Relaxed structures: P-62m CaAgP(10-10) on P4/nmm BaZrN2(001)

3 cells of CaAgP(10-10) on 5 of BaZrN2(001), with [0001] along [100]; the film is strained by −0.2% and −0.9% in the plane and +0.4% along its normal. The learned potential PET-MAD placed the film on the substrate, for up to three pairs of terminations. DFT then relaxed up to 6 Å on each side of the interface, with the rest of the substrate held and the rest of the film rigid, and the same atoms of each slab alone.

The interface (36 Ag, 30 Ba, 36 Ca, 60 N, 36 P and 30 Zr atoms), relaxed in r2SCAN+rVV10:
228
Lattice="4.1627 0 0 0 20.8133 0 0 0 61.44" pbc="T T F"
Ba 0.007 2.078 6.597
Ba 0.007 6.241 6.597
Ba 0.007 10.404 6.597
Ba 0.007 14.566 6.597
Ba 0.007 18.729 6.597
N 2.077 4.157 6.946
N 2.077 8.32 6.946
N 2.077 12.483 6.946
N 2.077 16.645 6.946
N 2.077 20.808 6.946
Zr 2.082 -0.002 8.922
Zr 2.082 4.161 8.922
Zr 2.082 8.323 8.922
Zr 2.082 12.486 8.922
Zr 2.082 16.649 8.922
N 2.081 2.079 9.658
N 0.002 4.159 9.655
N 2.081 6.242 9.658
N 0.002 8.322 9.655
N 2.081 10.404 9.658
N 0.002 12.485 9.655
N 2.081 14.567 9.658
N 0.002 16.647 9.655
N 2.081 18.73 9.658
N 0.002 20.81 9.655
Zr 0 2.081 10.379
Zr 0 6.244 10.379
Zr 0 10.406 10.379
Zr 0 14.569 10.379
Zr 0 18.732 10.379
N 0 2.081 12.368
N 0 6.244 12.368
N 0 10.407 12.368
N 0 14.569 12.368
N 0 18.732 12.368
Ba 2.081 0 12.551
Ba 2.081 4.163 12.551
Ba 2.081 8.325 12.551
Ba 2.081 12.488 12.551
Ba 2.081 16.651 12.551
Ba 0 2.081 15.096
Ba 0 6.244 15.096
Ba 0 10.407 15.096
Ba 0 14.569 15.096
Ba 0 18.732 15.096
N 2.081 0 15.279
N 2.081 4.163 15.279
N 2.081 8.325 15.279
N 2.081 12.488 15.279
N 2.081 16.651 15.279
Zr 2.081 0 17.27
Zr 2.081 4.163 17.27
Zr 2.081 8.325 17.27
Zr 2.081 12.488 17.27
Zr 2.081 16.651 17.27
N 0 0 18.004
N 2.081 2.081 18.004
N 0 4.163 18.004
N 2.081 6.244 18.004
N 0 8.325 18.004
N 2.081 10.407 18.004
N 0 12.488 18.004
N 2.081 14.569 18.004
N 0 16.651 18.004
N 2.081 18.732 18.004
Zr 0 2.081 18.738
Zr 0 6.244 18.738
Zr 0 10.407 18.738
Zr 0 14.569 18.738
Zr 0 18.732 18.738
N 0 2.081 20.73
N 0 6.244 20.73
N 0 10.407 20.73
N 0 14.569 20.73
N 0 18.732 20.73
Ba 2.081 0 20.913
Ba 2.081 4.163 20.913
Ba 2.081 8.325 20.913
Ba 2.081 12.488 20.913
Ba 2.081 16.651 20.913
Ba 0 2.081 23.458
Ba 0 6.244 23.458
Ba 0 10.407 23.458
Ba 0 14.569 23.458
Ba 0 18.732 23.458
N 2.081 0 23.64
N 2.081 4.163 23.64
N 2.081 8.325 23.64
N 2.081 12.488 23.64
N 2.081 16.651 23.64
Zr 2.09 0.004 25.62
Zr 2.091 4.156 25.626
Zr 2.089 8.335 25.626
Zr 2.087 16.632 25.627
Zr 2.087 12.471 25.654
N 0.01 0.007 26.32
N 2.093 6.239 26.326
N 0.009 8.318 26.328
N 2.091 18.732 26.296
N 2.095 2.083 26.386
N 0.011 4.157 26.371
N 2.09 10.39 26.405
N 0.008 12.462 26.417
N 2.088 14.555 26.375
N 0.007 16.645 26.358
Zr 0.013 18.741 27.037
Zr 0.017 2.063 27.1
Zr 0.015 6.257 27.058
Zr 0.005 14.557 27.132
Zr 0.011 10.365 27.159
N 0.023 6.287 29.026
N 0.016 18.791 28.993
N 0.023 2.068 29.089
N 0.025 10.25 29.148
N 0.001 14.652 29.106
Ba 2.118 4.08 29.218
Ba 2.111 16.638 29.34
Ba 2.124 0.072 29.418
Ba 2.117 8.257 29.442
Ba 2.049 12.394 29.439
Ag 0.056 5.813 31.122
Ag 0.068 18.895 31.107
Ag 2.217 14.448 32.208
P 2.143 5.057 32.387
P 2.153 18.796 32.462
Ca 0.084 10.075 32.601
P 2.175 11.982 32.559
Ca 0.069 3.046 32.777
Ca 0.092 16.846 33.137
Ca 0.082 20.407 33.892
Ca 0.083 6.585 33.956
Ca 0.107 13.318 34.069
P 2.169 8.602 34.33
P 2.163 1.626 34.368
P 2.179 15.457 34.553
Ag 2.162 4.225 34.901
Ag 2.18 11.077 34.986
Ag 2.172 18.123 35.006
Ca 0.089 2.253 36.43
Ca 0.094 9.154 36.425
P 0.089 5.127 36.465
Ag 2.174 6.849 36.459
Ag 2.181 13.734 36.541
Ca 0.096 16.094 36.548
P 0.091 18.985 36.469
Ag 2.172 20.754 36.453
P 0.097 12.016 36.553
Ag 2.177 4.226 38.008
Ag 2.177 11.164 38.008
Ag 2.177 18.102 38.008
P 2.177 1.63 38.506
P 2.177 8.568 38.506
P 2.177 15.506 38.506
Ca 0.095 6.535 38.993
Ca 0.095 13.473 38.993
Ca 0.095 20.41 38.993
Ca 0.095 3.067 40.054
Ca 0.095 10.005 40.054
Ca 0.095 16.943 40.054
P 2.176 5.097 40.544
P 2.176 12.035 40.544
P 2.176 18.973 40.544
Ag 2.175 0.755 41.039
Ag 2.175 7.693 41.039
Ag 2.175 14.631 41.039
P 0.095 1.629 42.57
Ag 2.175 3.358 42.569
Ca 0.095 5.677 42.571
P 0.095 8.567 42.57
Ag 2.175 10.295 42.569
Ca 0.095 12.614 42.571
P 0.095 15.505 42.57
Ag 2.175 17.233 42.569
Ca 0.095 19.552 42.571
Ag 2.177 0.757 44.101
Ag 2.177 7.695 44.101
Ag 2.177 14.633 44.101
P 2.177 5.099 44.599
P 2.177 12.037 44.599
P 2.177 18.974 44.599
Ca 0.095 3.066 45.086
Ca 0.095 10.004 45.086
Ca 0.095 16.942 45.086
Ca 0.095 6.536 46.147
Ca 0.095 13.474 46.147
Ca 0.095 20.412 46.147
P 2.176 1.628 46.636
P 2.176 8.566 46.636
P 2.176 15.504 46.636
Ag 2.175 4.224 47.132
Ag 2.175 11.162 47.132
Ag 2.175 18.1 47.132
Ca 0.095 2.208 48.664
P 0.095 5.098 48.662
Ag 2.175 6.827 48.661
Ca 0.095 9.146 48.664
P 0.095 12.036 48.662
Ag 2.175 13.764 48.661
Ca 0.095 16.083 48.664
P 0.095 18.973 48.662
Ag 2.175 20.702 48.661
Ag 2.177 4.226 50.194
Ag 2.177 11.164 50.194
Ag 2.177 18.102 50.194
P 2.175 1.623 50.662
P 2.175 8.561 50.662
P 2.175 15.499 50.662
Ca 0.094 6.547 51.177
Ca 0.094 13.485 51.177
Ca 0.094 20.423 51.177
Ca 0.094 3.024 52.202
Ca 0.094 9.962 52.202
Ca 0.094 16.9 52.202
P 2.174 5.108 52.809
P 2.174 12.046 52.809
P 2.174 18.983 52.809
Ag 2.173 0.724 53.217
Ag 2.173 7.662 53.217
Ag 2.173 14.6 53.217
Ag 2.177 3.164 54.545
Ag 2.177 10.102 54.545
Ag 2.177 17.04 54.545
P 0.097 1.624 54.708
Ca 0.09 5.748 54.694
P 0.097 8.562 54.708
Ca 0.09 12.685 54.694
P 0.097 15.499 54.708
Ca 0.09 19.623 54.694

The strained slab of P-62m CaAgP(10-10) alone (36 Ag, 36 Ca and 36 P atoms), relaxed in r2SCAN+rVV10:
108
Lattice="4.1627 0 0 0 20.8133 0 0 0 38.4" pbc="T T F"
Ag 0.207 5.381 7.434
Ag 0.207 19.291 7.441
Ag 2.288 14.198 8.445
P 2.288 4.883 8.571
P 2.288 18.774 8.569
P 2.287 11.774 8.748
Ca 0.206 9.904 9.002
Ca 0.207 2.895 9.138
Ca 0.207 16.77 9.103
Ca 0.207 6.483 10.18
Ca 0.207 20.34 10.204
Ca 0.207 13.182 10.271
P 2.288 1.532 10.687
P 2.288 8.474 10.659
P 2.288 15.414 10.671
Ag 2.289 4.125 11.192
Ag 2.288 10.994 11.242
Ag 2.288 18.006 11.171
Ca 0.207 2.155 12.718
P 0.208 5.028 12.697
Ag 2.288 6.758 12.7
Ca 0.207 9.067 12.699
Ag 2.288 13.673 12.747
Ca 0.207 16.004 12.712
P 0.208 18.881 12.696
Ag 2.288 20.631 12.716
P 0.207 11.942 12.79
Ag 2.289 4.14 14.246
Ag 2.289 11.078 14.246
Ag 2.289 18.015 14.246
P 2.289 1.544 14.744
P 2.289 8.482 14.744
P 2.289 15.419 14.744
Ca 0.207 6.449 15.231
Ca 0.207 13.386 15.231
Ca 0.207 20.324 15.231
Ca 0.207 2.981 16.292
Ca 0.207 9.919 16.292
Ca 0.207 16.857 16.292
P 2.289 5.011 16.782
P 2.289 11.949 16.782
P 2.289 18.887 16.782
Ag 2.287 0.669 17.277
Ag 2.287 7.607 17.277
Ag 2.287 14.544 17.277
P 0.207 1.543 18.808
Ag 2.287 3.271 18.807
Ca 0.207 5.59 18.809
P 0.207 8.48 18.808
Ag 2.287 10.209 18.807
Ca 0.207 12.528 18.809
P 0.207 15.418 18.808
Ag 2.287 17.147 18.807
Ca 0.207 19.466 18.809
Ag 2.289 0.671 20.339
Ag 2.289 7.609 20.339
Ag 2.289 14.547 20.339
P 2.289 5.013 20.837
P 2.289 11.95 20.837
P 2.289 18.888 20.837
Ca 0.207 2.98 21.324
Ca 0.207 9.918 21.324
Ca 0.207 16.855 21.324
Ca 0.207 6.45 22.384
Ca 0.207 13.388 22.384
Ca 0.207 20.326 22.384
P 2.289 1.542 22.874
P 2.289 8.48 22.874
P 2.289 15.418 22.874
Ag 2.287 4.138 23.37
Ag 2.287 11.076 23.37
Ag 2.287 18.013 23.37
Ca 0.207 2.122 24.901
P 0.207 5.012 24.9
Ag 2.287 6.74 24.899
Ca 0.207 9.059 24.901
P 0.207 11.949 24.9
Ag 2.287 13.678 24.899
Ca 0.207 15.997 24.901
P 0.207 18.887 24.9
Ag 2.287 20.616 24.899
Ag 2.289 4.14 26.431
Ag 2.289 11.078 26.431
Ag 2.289 18.015 26.431
P 2.288 1.537 26.9
P 2.288 8.475 26.9
P 2.288 15.413 26.9
Ca 0.207 6.461 27.414
Ca 0.207 13.399 27.414
Ca 0.207 20.337 27.414
Ca 0.207 2.938 28.439
Ca 0.207 9.876 28.439
Ca 0.207 16.813 28.439
P 2.287 5.021 29.047
P 2.287 11.959 29.047
P 2.287 18.897 29.047
Ag 2.285 0.638 29.455
Ag 2.285 7.576 29.455
Ag 2.285 14.514 29.455
Ag 2.289 3.078 30.782
Ag 2.289 10.016 30.782
Ag 2.289 16.954 30.782
P 0.209 1.538 30.946
Ca 0.202 5.661 30.931
P 0.209 8.475 30.946
Ca 0.202 12.599 30.931
P 0.209 15.413 30.946
Ca 0.202 19.537 30.931

The interface (36 Ag, 30 Ba, 36 Ca, 60 N, 36 P and 30 Zr atoms), relaxed in r2SCAN+rVV10:
228
Lattice="4.1627 0 0 0 20.8133 0 0 0 61.44" pbc="T T F"
Ba 0.007 2.078 6.565
Ba 0.007 6.241 6.565
Ba 0.007 10.404 6.565
Ba 0.007 14.566 6.565
Ba 0.007 18.729 6.565
N 2.077 4.157 6.913
N 2.077 8.32 6.913
N 2.077 12.483 6.913
N 2.077 16.645 6.913
N 2.077 20.808 6.913
Zr 2.082 -0.002 8.889
Zr 2.082 4.161 8.889
Zr 2.082 8.323 8.889
Zr 2.082 12.486 8.889
Zr 2.082 16.649 8.889
N 2.081 2.079 9.626
N 0.002 4.159 9.623
N 2.081 6.242 9.626
N 0.002 8.322 9.623
N 2.081 10.404 9.626
N 0.002 12.485 9.623
N 2.081 14.567 9.626
N 0.002 16.647 9.623
N 2.081 18.73 9.626
N 0.002 20.81 9.623
Zr 0 2.081 10.347
Zr 0 6.244 10.347
Zr 0 10.406 10.347
Zr 0 14.569 10.347
Zr 0 18.732 10.347
N 0 2.081 12.336
N 0 6.244 12.336
N 0 10.407 12.336
N 0 14.569 12.336
N 0 18.732 12.336
Ba 2.081 0 12.519
Ba 2.081 4.163 12.519
Ba 2.081 8.325 12.519
Ba 2.081 12.488 12.519
Ba 2.081 16.651 12.519
Ba 0 2.081 15.064
Ba 0 6.244 15.064
Ba 0 10.407 15.064
Ba 0 14.569 15.064
Ba 0 18.732 15.064
N 2.081 0 15.247
N 2.081 4.163 15.247
N 2.081 8.325 15.247
N 2.081 12.488 15.247
N 2.081 16.651 15.247
Zr 2.081 0 17.238
Zr 2.081 4.163 17.238
Zr 2.081 8.325 17.238
Zr 2.081 12.488 17.238
Zr 2.081 16.651 17.238
N 0 0 17.972
N 2.081 2.081 17.972
N 0 4.163 17.972
N 2.081 6.244 17.972
N 0 8.325 17.972
N 2.081 10.407 17.972
N 0 12.488 17.972
N 2.081 14.569 17.972
N 0 16.651 17.972
N 2.081 18.732 17.972
Zr 0 2.081 18.706
Zr 0 6.244 18.706
Zr 0 10.407 18.706
Zr 0 14.569 18.706
Zr 0 18.732 18.706
N 0 2.081 20.698
N 0 6.244 20.698
N 0 10.407 20.698
N 0 14.569 20.698
N 0 18.732 20.698
Ba 2.081 0 20.881
Ba 2.081 4.163 20.881
Ba 2.081 8.325 20.881
Ba 2.081 12.488 20.881
Ba 2.081 16.651 20.881
Ba 0 2.081 23.425
Ba 0 6.244 23.425
Ba 0 10.407 23.425
Ba 0 14.569 23.425
Ba 0 18.732 23.425
N 2.081 0 23.608
N 2.081 4.163 23.608
N 2.081 8.325 23.608
N 2.081 12.488 23.608
N 2.081 16.651 23.608
Zr 2.081 0.009 25.641
Zr 2.081 4.137 25.588
Zr 2.081 8.367 25.583
Zr 2.081 12.444 25.602
Zr 2.081 16.673 25.579
N 2.081 6.246 26.212
N 0 8.374 26.24
N 2.081 14.568 26.245
N 0 4.136 26.333
N 0 12.441 26.348
N 0 16.673 26.277
N 0 0.009 26.434
N 2.081 2.077 26.429
N 2.081 10.407 26.415
N 2.081 18.745 26.36
Zr 0 6.298 26.912
Zr 0 14.559 26.94
Zr 0 18.705 27.115
Zr 0 2.099 27.181
Zr 0 10.36 27.164
N 0 6.34 28.846
N 0 14.635 28.887
Ba 2.081 4.409 29.033
N 0 18.539 29.105
N 0 2.25 29.206
N 0 10.317 29.179
Ba 2.081 12.608 29.198
Ba 2.081 16.38 29.172
Ba 2.081 20.788 29.424
Ba 2.08 8.035 29.493
Ca 4.162 18.002 31.411
Ca 4.162 10.572 31.543
Ca 4.162 3.19 31.586
P 2.081 5.19 32.123
P 2.081 12.341 32.255
P 2.081 19.501 32.283
Ag 2.08 14.869 32.744
Ag 2.081 7.746 32.84
Ag 2.081 1.06 32.978
P 4.162 8.865 34.028
P 4.162 15.964 33.956
Ca 4.162 5.906 34.062
Ca 4.162 13.014 34.122
Ag 2.081 17.592 34.083
Ag 2.081 3.673 34.204
Ag 2.081 10.599 34.165
Ca 4.162 19.936 34.242
P 4.162 1.998 34.263
Ag 2.081 8.019 35.717
Ag 2.081 15.01 35.691
Ag 2.081 1.108 35.823
P 2.081 5.433 36.207
P 2.081 12.374 36.205
P 2.081 19.297 36.239
Ca 4.162 10.328 36.64
Ca 4.162 17.264 36.636
Ca 4.162 3.427 36.725
Ca 4.162 6.86 37.75
Ca 4.162 13.797 37.75
Ca 4.162 20.735 37.75
P 2.081 1.952 38.239
P 2.081 8.889 38.239
P 2.081 15.827 38.239
Ag 2.08 4.548 38.735
Ag 2.08 11.485 38.735
Ag 2.08 18.423 38.735
Ag 2.079 0.212 40.264
Ca 4.162 2.531 40.267
P 4.162 5.421 40.265
Ag 2.079 7.15 40.264
Ca 4.162 9.469 40.267
P 4.162 12.359 40.265
Ag 2.079 14.088 40.264
Ca 4.162 16.407 40.267
P 4.162 19.297 40.265
Ag 2.081 4.55 41.797
Ag 2.081 11.487 41.797
Ag 2.081 18.425 41.797
P 2.081 1.953 42.295
P 2.081 8.891 42.295
P 2.081 15.829 42.295
Ca 0 6.858 42.782
Ca 0 13.796 42.782
Ca 0 20.734 42.782
Ca 4.162 3.391 43.842
Ca 4.162 10.329 43.842
Ca 4.162 17.266 43.842
P 2.081 5.421 44.332
P 2.081 12.358 44.332
P 2.081 19.296 44.332
Ag 2.08 1.079 44.828
Ag 2.08 8.017 44.828
Ag 2.08 14.954 44.828
P 4.162 1.952 46.358
Ag 2.079 3.681 46.357
Ca 4.162 6 46.359
P 4.162 8.89 46.358
Ag 2.079 10.619 46.357
Ca 4.162 12.938 46.359
P 4.162 15.828 46.358
Ag 2.079 17.557 46.357
Ca 4.162 19.876 46.359
Ag 2.081 1.081 47.889
Ag 2.081 8.019 47.889
Ag 2.081 14.956 47.889
P 2.081 5.422 48.387
P 2.081 12.36 48.387
P 2.081 19.298 48.387
Ca 0 3.389 48.874
Ca 0 10.327 48.874
Ca 0 17.265 48.874
Ca 4.162 6.86 49.935
Ca 4.162 13.797 49.935
Ca 4.162 20.735 49.935
P 2.079 1.948 50.389
P 2.079 8.886 50.389
P 2.079 15.824 50.389
Ag 2.079 4.546 50.89
Ag 2.079 11.484 50.89
Ag 2.079 18.422 50.89
Ag 2.076 0.197 52.41
Ag 2.076 7.135 52.41
Ag 2.076 14.072 52.41
Ca 4.16 2.515 52.479
P 4.162 5.429 52.494
Ca 4.16 9.453 52.479
P 4.162 12.367 52.494
Ca 4.16 16.391 52.479
P 4.162 19.305 52.494
Ag 2.079 4.328 53.806
Ag 2.079 11.266 53.806
Ag 2.079 18.203 53.806
P 2.076 1.868 54.443
P 2.076 8.806 54.443
P 2.076 15.744 54.443
Ca 4.158 0.124 54.899
Ca 4.158 7.061 54.899
Ca 4.158 13.999 54.899

The strained slab of P-62m CaAgP(10-10) alone (36 Ag, 36 Ca and 36 P atoms), relaxed in r2SCAN+rVV10:
108
Lattice="4.1627 0 0 0 20.8133 0 0 0 38.4" pbc="T T F"
Ca 0.001 3.633 7.598
Ca 0 10.57 7.598
Ca 0.001 17.51 7.597
P 2.082 5.367 8.057
P 2.081 12.305 8.057
P 2.082 19.244 8.057
Ag 2.082 0.901 8.711
Ag 2.082 7.838 8.711
Ag 2.081 14.775 8.71
P 0.002 2.002 9.987
Ca 0.001 6.031 10.032
P 0.001 8.94 9.987
Ca 0 12.969 10.032
P 0.001 15.878 9.985
Ca 0.001 19.907 10.032
Ag 2.082 3.7 10.081
Ag 2.081 10.637 10.081
Ag 2.082 17.575 10.08
Ag 2.08 1.128 11.622
Ag 2.082 8.065 11.622
Ag 2.082 15.003 11.621
P 2.082 5.454 12.109
P 2.082 12.392 12.109
P 2.082 19.33 12.109
Ca 0.001 3.421 12.563
Ca 0.001 10.359 12.563
Ca 0.001 17.296 12.562
Ca 0.001 6.885 13.633
Ca 0.001 13.822 13.633
Ca 0.001 20.76 13.633
P 2.083 1.977 14.123
P 2.083 8.915 14.123
P 2.083 15.852 14.123
Ag 2.082 4.573 14.619
Ag 2.082 11.51 14.619
Ag 2.082 18.448 14.619
Ag 2.081 0.237 16.148
P 0.001 5.446 16.149
Ag 2.081 7.175 16.148
P 0.001 12.384 16.149
Ag 2.081 14.113 16.148
P 0.001 19.322 16.149
Ca 0.001 2.556 16.15
Ca 0.001 9.494 16.15
Ca 0.001 16.432 16.15
Ag 2.083 4.575 17.68
Ag 2.083 11.512 17.68
Ag 2.083 18.45 17.68
P 2.083 1.978 18.178
P 2.083 8.916 18.178
P 2.083 15.854 18.178
Ca 0.002 6.883 18.665
Ca 0.002 13.821 18.665
Ca 0.002 20.759 18.665
Ca 0.001 3.416 19.726
Ca 0.001 10.354 19.726
Ca 0.001 17.291 19.726
P 2.083 5.446 20.216
P 2.083 12.383 20.216
P 2.083 19.321 20.216
Ag 2.082 1.104 20.711
Ag 2.082 8.041 20.711
Ag 2.082 14.979 20.711
P 0.001 1.977 22.242
Ag 2.081 3.706 22.241
Ca 0.001 6.025 22.243
P 0.001 8.915 22.242
Ag 2.081 10.644 22.241
Ca 0.001 12.963 22.243
P 0.001 15.853 22.242
Ag 2.081 17.582 22.241
Ca 0.001 19.901 22.243
Ag 2.083 1.106 23.773
Ag 2.083 8.044 23.773
Ag 2.083 14.981 23.773
P 2.083 5.447 24.271
P 2.083 12.385 24.271
P 2.083 19.323 24.271
Ca 0.002 3.414 24.758
Ca 0.002 10.352 24.758
Ca 0.002 17.29 24.758
Ca 0.001 6.885 25.819
Ca 0.001 13.822 25.819
Ca 0.001 20.76 25.819
P 2.082 1.973 26.273
P 2.082 8.911 26.273
P 2.082 15.849 26.273
Ag 2.081 4.571 26.774
Ag 2.081 11.509 26.774
Ag 2.081 18.447 26.774
Ag 2.078 0.222 28.293
Ag 2.078 7.16 28.293
Ag 2.078 14.097 28.293
Ca 4.162 2.541 28.363
P 0.001 5.454 28.378
Ca 4.162 9.478 28.363
P 0.001 12.392 28.378
Ca 4.162 16.416 28.363
P 0.001 19.33 28.378
Ag 2.081 4.353 29.69
Ag 2.081 11.291 29.69
Ag 2.081 18.229 29.69
P 2.079 1.893 30.327
P 2.079 8.831 30.327
P 2.079 15.769 30.327
Ca 4.16 0.149 30.782
Ca 4.16 7.086 30.782
Ca 4.16 14.024 30.782

The interface (36 Ag, 30 Ba, 36 Ca, 60 N, 36 P and 30 Zr atoms), relaxed in r2SCAN+rVV10:
228
Lattice="4.1627 0 0 0 20.8133 0 0 0 61.44" pbc="T T F"
Ba 0.007 2.078 6.804
Ba 0.007 6.241 6.804
Ba 0.007 10.404 6.804
Ba 0.007 14.566 6.804
Ba 0.007 18.729 6.804
N 2.077 4.157 7.152
N 2.077 8.32 7.152
N 2.077 12.483 7.152
N 2.077 16.645 7.152
N 2.077 20.808 7.152
Zr 2.082 -0.002 9.128
Zr 2.082 4.161 9.128
Zr 2.082 8.323 9.128
Zr 2.082 12.486 9.128
Zr 2.082 16.649 9.128
N 2.081 2.079 9.865
N 0.002 4.159 9.862
N 2.081 6.242 9.865
N 0.002 8.322 9.862
N 2.081 10.404 9.865
N 0.002 12.485 9.862
N 2.081 14.567 9.865
N 0.002 16.647 9.862
N 2.081 18.73 9.865
N 0.002 20.81 9.862
Zr 0 2.081 10.585
Zr 0 6.244 10.585
Zr 0 10.406 10.585
Zr 0 14.569 10.585
Zr 0 18.732 10.585
N 0 2.081 12.575
N 0 6.244 12.575
N 0 10.407 12.575
N 0 14.569 12.575
N 0 18.732 12.575
Ba 2.081 0 12.758
Ba 2.081 4.163 12.758
Ba 2.081 8.325 12.758
Ba 2.081 12.488 12.758
Ba 2.081 16.651 12.758
Ba 0 2.081 15.303
Ba 0 6.244 15.303
Ba 0 10.407 15.303
Ba 0 14.569 15.303
Ba 0 18.732 15.303
N 2.081 0 15.486
N 2.081 4.163 15.486
N 2.081 8.325 15.486
N 2.081 12.488 15.486
N 2.081 16.651 15.486
Zr 2.081 0 17.477
Zr 2.081 4.163 17.477
Zr 2.081 8.325 17.477
Zr 2.081 12.488 17.477
Zr 2.081 16.651 17.477
N 0 0 18.211
N 2.081 2.081 18.211
N 0 4.163 18.211
N 2.081 6.244 18.211
N 0 8.325 18.211
N 2.081 10.407 18.211
N 0 12.488 18.211
N 2.081 14.569 18.211
N 0 16.651 18.211
N 2.081 18.732 18.211
Zr 0 2.081 18.945
Zr 0 6.244 18.945
Zr 0 10.407 18.945
Zr 0 14.569 18.945
Zr 0 18.732 18.945
N 0 2.081 20.937
N 0 6.244 20.937
N 0 10.407 20.937
N 0 14.569 20.937
N 0 18.732 20.937
Ba 2.081 0 21.119
Ba 2.081 4.163 21.119
Ba 2.081 8.325 21.119
Ba 2.081 12.488 21.119
Ba 2.081 16.651 21.119
Ba 0 2.081 23.664
Ba 0 6.244 23.664
Ba 0 10.407 23.664
Ba 0 14.569 23.664
Ba 0 18.732 23.664
N 2.081 0 23.847
N 2.081 4.163 23.847
N 2.081 8.325 23.847
N 2.081 12.488 23.847
N 2.081 16.651 23.847
Zr 2.081 0.023 25.812
Zr 2.081 8.282 25.829
Zr 2.081 12.534 25.816
Zr 2.081 16.605 25.828
Zr 2.081 4.184 25.91
N 2.081 10.417 26.404
N 2.081 18.727 26.44
N 4.162 0.021 26.512
N 0 8.283 26.511
N 4.162 12.558 26.52
N 0 16.591 26.514
N 2.081 2.089 26.658
N 2.081 6.231 26.702
N 2.081 14.571 26.695
N 0 4.173 26.754
Zr 4.162 10.42 27.096
Zr 0 18.691 27.133
Zr 4.162 2.029 27.393
Zr 0 14.579 27.399
Zr 0 6.327 27.485
N 0 10.509 29.008
N 0.001 18.748 29.059
Ba 2.083 12.401 29.349
Ba 2.081 20.507 29.285
N 0.002 1.738 29.397
N 0 14.495 29.44
N 0.004 6.547 29.507
Ba 2.071 4.076 29.62
Ba 2.073 16.796 29.648
Ba 2.075 8.836 29.661
Ca 4.156 1.15 31.771
Ca 4.154 7.092 31.886
Ca 4.155 14.5 31.86
P 4.151 10.19 32.217
P 4.152 17.352 32.232
P 4.153 3.826 32.283
Ag 2.07 11.83 32.424
Ag 2.071 18.974 32.356
Ag 2.072 5.125 32.685
Ag 2.071 9.377 33.589
Ag 2.071 16.428 33.586
Ag 2.071 2.633 33.705
P 2.072 0.146 33.901
P 2.071 13.88 33.987
P 2.071 7.004 34.243
Ca 4.152 11.835 34.634
Ca 4.152 18.872 34.612
Ca 4.152 5.014 34.87
Ca 4.152 1.462 35.641
Ca 4.152 15.352 35.597
Ca 4.152 8.467 35.656
P 2.071 3.487 36.233
P 2.071 10.464 36.214
P 2.071 17.397 36.161
Ag 2.071 13.05 36.684
Ag 2.071 19.963 36.72
Ag 2.071 6.143 36.78
P 4.152 0.061 38.204
Ag 2.069 1.789 38.203
Ca 4.152 4.108 38.206
P 4.152 6.998 38.204
Ag 2.069 8.727 38.203
Ca 4.152 11.046 38.206
P 4.152 13.936 38.204
Ag 2.069 15.665 38.203
Ca 4.152 17.984 38.206
Ag 2.071 6.127 39.736
Ag 2.071 13.065 39.736
Ag 2.071 20.002 39.736
P 2.071 3.53 40.233
P 2.071 10.468 40.233
P 2.071 17.406 40.233
Ca 4.153 1.498 40.72
Ca 4.153 8.435 40.72
Ca 4.153 15.373 40.72
Ca 4.152 4.968 41.781
Ca 4.152 11.906 41.781
Ca 4.152 18.843 41.781
P 2.071 0.06 42.271
P 2.071 6.998 42.271
P 2.071 13.935 42.271
Ag 2.07 2.656 42.767
Ag 2.07 9.594 42.767
Ag 2.07 16.531 42.767
Ca 4.152 0.639 44.298
P 4.152 3.53 44.297
Ag 2.069 5.258 44.296
Ca 4.152 7.577 44.298
P 4.152 10.467 44.297
Ag 2.069 12.196 44.296
Ca 4.152 14.515 44.298
P 4.152 17.405 44.297
Ag 2.069 19.134 44.296
Ag 2.071 2.658 45.828
Ag 2.071 9.596 45.828
Ag 2.071 16.534 45.828
P 2.071 0.062 46.326
P 2.071 6.999 46.326
P 2.071 13.937 46.326
Ca 4.153 4.966 46.813
Ca 4.153 11.904 46.813
Ca 4.153 18.842 46.813
Ca 4.152 1.499 47.874
Ca 4.152 8.437 47.874
Ca 4.152 15.374 47.874
P 2.071 3.529 48.363
P 2.071 10.467 48.363
P 2.071 17.404 48.363
Ag 2.07 6.125 48.859
Ag 2.07 13.062 48.859
Ag 2.07 20 48.859
P 4.154 0.042 50.311
P 4.154 6.979 50.311
P 4.154 13.917 50.311
Ag 2.069 1.787 50.371
Ca 4.151 4.116 50.407
Ag 2.069 8.725 50.371
Ca 4.151 11.053 50.407
Ag 2.069 15.663 50.371
Ca 4.151 17.991 50.407
Ag 2.068 6.092 51.886
Ag 2.068 13.03 51.886
Ag 2.068 19.968 51.886
P 2.071 3.549 52.425
P 2.071 10.486 52.425
P 2.071 17.424 52.425
Ca 4.15 1.344 52.834
Ca 4.15 8.281 52.834
Ca 4.15 15.219 52.834
Ca 4.15 5.017 54.124
Ca 4.15 11.955 54.124
Ca 4.15 18.892 54.124
P 2.066 6.857 54.382
P 2.066 13.795 54.382
P 2.066 20.733 54.382
Ag 2.069 2.35 54.656
Ag 2.069 9.288 54.656
Ag 2.069 16.226 54.656
